Relaxed structures: GaAs0.0625Sb0.9375/AlAs on In0.875Ga0.125As0.1875P0.8125(001)

Each layer is strained to the substrate's lattice, and an alloy is one quasirandom cell.

Bulk GaAs0.0625Sb0.9375, strained in its (001) plane (GaAs0.0625Sb0.9375), relaxed in r2SCAN+rVV10:
{"group": "P-4m2", "cell": {"a": 8.297, "c": 12.537}, "sites": [["As", "1a", 0, 0, 0], ["Ga", "4j", 0, 0.2388, 0.1182], ["Ga", "4j", 0, 0.2501, 0.6251], ["Ga", "4k", 0.2483, 0.5, 0.373], ["Ga", "4k", 0.2499, 0.5, 0.8746], ["Sb", "1b", 0.5, 0.5, 0], ["Sb", "1c", 0.5, 0.5, 0.5], ["Sb", "1d", 0, 0, 0.5], ["Sb", "2g", 0, 0.5, 0.4999], ["Sb", "2g", 0, 0.5, 0.9996], ["Sb", "8l", 0.2475, 0.2481, 0.2479]]}

Bulk AlAs, strained in its (001) plane (AlAs), relaxed in r2SCAN+rVV10:
{"group": "I-4m2", "cell": {"a": 4.149, "c": 5.458}, "sites": [["Al", "2a", 0, 0, 0], ["As", "2d", 0, 0.5, 0.75]]}

A superlattice of the two layers (24 Al, 26 As, 24 Ga and 22 Sb atoms), relaxed in r2SCAN:
96
Lattice="8.2972 0 0 0 8.2972 0 0 0 35.2107" pbc="T T T"
Ga 0.006 4.149 0.764
Ga 4.142 4.149 0.764
Ga 0.082 0 0.855
Ga 4.066 0 0.855
As 2.074 0 2.328
Sb 2.074 4.149 2.34
Sb 6.223 4.149 2.336
Sb 6.223 0 2.353
Ga 2.074 1.977 3.817
Ga 2.074 6.32 3.817
Ga 6.223 2.077 3.911
Ga 6.223 6.22 3.911
Sb 0.022 2.057 5.447
Sb 4.126 2.057 5.447
Sb 0.022 6.24 5.447
Sb 4.126 6.24 5.447
Ga 0 0 7.042
Ga 4.148 0 7.043
Ga 0.017 4.149 7.017
Ga 4.132 4.149 7.017
Sb 2.074 0 8.615
Sb 6.223 0 8.613
Sb 2.074 4.149 8.613
Sb 6.223 4.149 8.608
Ga 2.074 2.076 10.187
Ga 6.223 2.061 10.204
Ga 2.074 6.222 10.187
Ga 6.223 6.236 10.204
Sb 0.014 2.055 11.777
Sb 4.135 2.055 11.777
Sb 0.014 6.242 11.777
Sb 4.135 6.242 11.777
Ga 4.15 4.149 13.319
Ga 8.296 4.149 13.319
Ga 0.091 0 13.404
Ga 4.058 0 13.404
As 2.074 0 14.884
Sb 6.223 0 14.894
Sb 2.074 4.149 14.883
Sb 6.223 4.149 14.895
Ga 2.074 1.98 16.367
Ga 2.074 6.318 16.367
Ga 6.223 2.071 16.466
Ga 6.223 6.226 16.466
Sb 0.026 2.055 17.999
Sb 4.123 2.055 17.999
Sb 0.026 6.242 17.999
Sb 4.123 6.242 17.999
Al 0.002 0 19.627
Al 4.147 0 19.627
Al 0.024 4.149 19.59
Al 4.124 4.149 19.59
As 6.223 4.149 20.946
As 2.074 0 20.999
As 6.223 0 20.991
As 2.074 4.149 20.992
Al 6.223 2.083 22.343
Al 6.223 6.215 22.343
Al 2.074 2.076 22.359
Al 2.074 6.222 22.359
As 4.152 2.077 23.716
As 8.293 2.077 23.716
As 4.152 6.22 23.716
As 8.293 6.22 23.716
Al 4.151 0 25.081
Al 8.295 0 25.081
Al 4.15 4.149 25.085
Al 8.296 4.149 25.085
As 2.074 0 26.448
As 6.223 0 26.449
As 2.074 4.149 26.449
As 6.223 4.149 26.449
Al 2.074 2.076 27.817
Al 6.223 2.075 27.814
Al 2.074 6.221 27.817
Al 6.223 6.222 27.814
As 4.152 2.078 29.181
As 8.294 2.078 29.181
As 4.152 6.22 29.181
As 8.294 6.22 29.181
Al 4.15 0 30.541
Al 8.296 0 30.541
Al 4.156 4.149 30.556
Al 8.29 4.149 30.556
As 2.074 0 31.898
As 6.223 0 31.906
As 2.074 4.149 31.906
As 6.223 4.149 31.948
Al 2.074 2.071 33.262
Al 6.223 2.052 33.296
Al 2.074 6.226 33.262
Al 6.223 6.245 33.296
As 0.018 2.053 34.638
As 4.13 2.053 34.638
As 0.018 6.244 34.638
As 4.13 6.244 34.638
